Relaxed surfaces of W7S30 (P1)

Miller indices refer to the conventional cell with roughly a = 8.2 Å, b = 8.2 Å, c = 14.0 Å, alpha = 84.0°, beta = 91.2°, gamma = 120.0°. A slab's termination, or an adsorbate's site, needn't be the most stable one. Unless it was free, the lattice is the bulk crystal's, which may come from another functional.

A (001) slab (60 S and 14 W atoms), relaxed in r2SCAN+rVV10 with the first 41 atoms held:
74
Lattice="8.2349 0 0 -4.116 7.1565 0 0 0 39.1714" pbc="T T F"
S 2.531 2.249 11.926
S 0.57 4.948 11.867
S 3.205 6.921 12.078
S 5.158 4.226 12.207
S 2.269 0.539 15.039
S -0.66 1.571 15.037
S 4.626 2.584 15.039
S 1.687 3.613 15.042
S -1.256 4.637 15.041
S 1.097 6.681 15.037
S 4.043 5.654 15.055
W 0.507 0.203 16.612
W 5.807 1.227 16.6
W 2.861 2.244 16.605
W -0.08 3.271 16.603
W 5.215 4.287 16.609
W 2.272 5.316 16.607
W -0.667 6.339 16.608
S 2.272 0.542 18.178
S -0.669 1.573 18.175
S 4.631 2.582 18.171
S 1.685 3.607 18.16
S -1.252 4.634 18.173
S 4.039 5.648 18.172
S 1.101 6.692 18.166
S 0.933 5.135 20.993
S 2.78 2.391 21.099
S 5.48 4.279 21.346
S 3.626 7.042 21.323
S 1.155 3.326 21.908
S 1.798 6.601 22.122
S 4.428 2.777 22.241
S -3.157 6.022 22.333
S 7.111 1.805 24.541
S -0.582 5.072 24.567
S 2.174 1.344 24.708
S 2.712 4.63 24.913
S 0.379 0.855 25.549
S -1.582 3.554 25.49
S 1.053 5.527 25.702
S 3.006 2.832 25.83
S 3.18 6.487 7.077
S 5.048 3.737 7.36
S 1.766 1.225 7.61
S -0.471 5.618 7.886
S 3.355 4.683 8.039
S -0.143 0.811 8.259
S -1.638 4.119 8.662
S 3.127 0.236 8.789
S 1.001 3.176 10.918
S 1.573 6.467 10.922
S 4.331 2.736 11.065
S -3.353 6.039 11.286
S 5.382 0.172 28.847
S 2.44 1.185 28.847
S -0.503 2.213 28.849
S 4.794 3.235 28.848
S -1.089 5.282 28.844
S 4.204 6.299 28.843
S 1.856 4.255 28.855
W 0.674 0.847 30.426
W 5.969 1.872 30.431
W 3.028 2.891 30.429
W 0.087 3.916 30.427
W 5.381 4.938 30.428
W 2.441 5.961 30.429
W -0.5 6.982 30.429
S 5.381 0.168 32.01
S 2.439 1.188 32.009
S -0.499 2.213 32.009
S 4.793 3.236 32.01
S 1.852 4.256 32.01
S -1.088 5.278 32.009
S 4.206 6.302 32.008
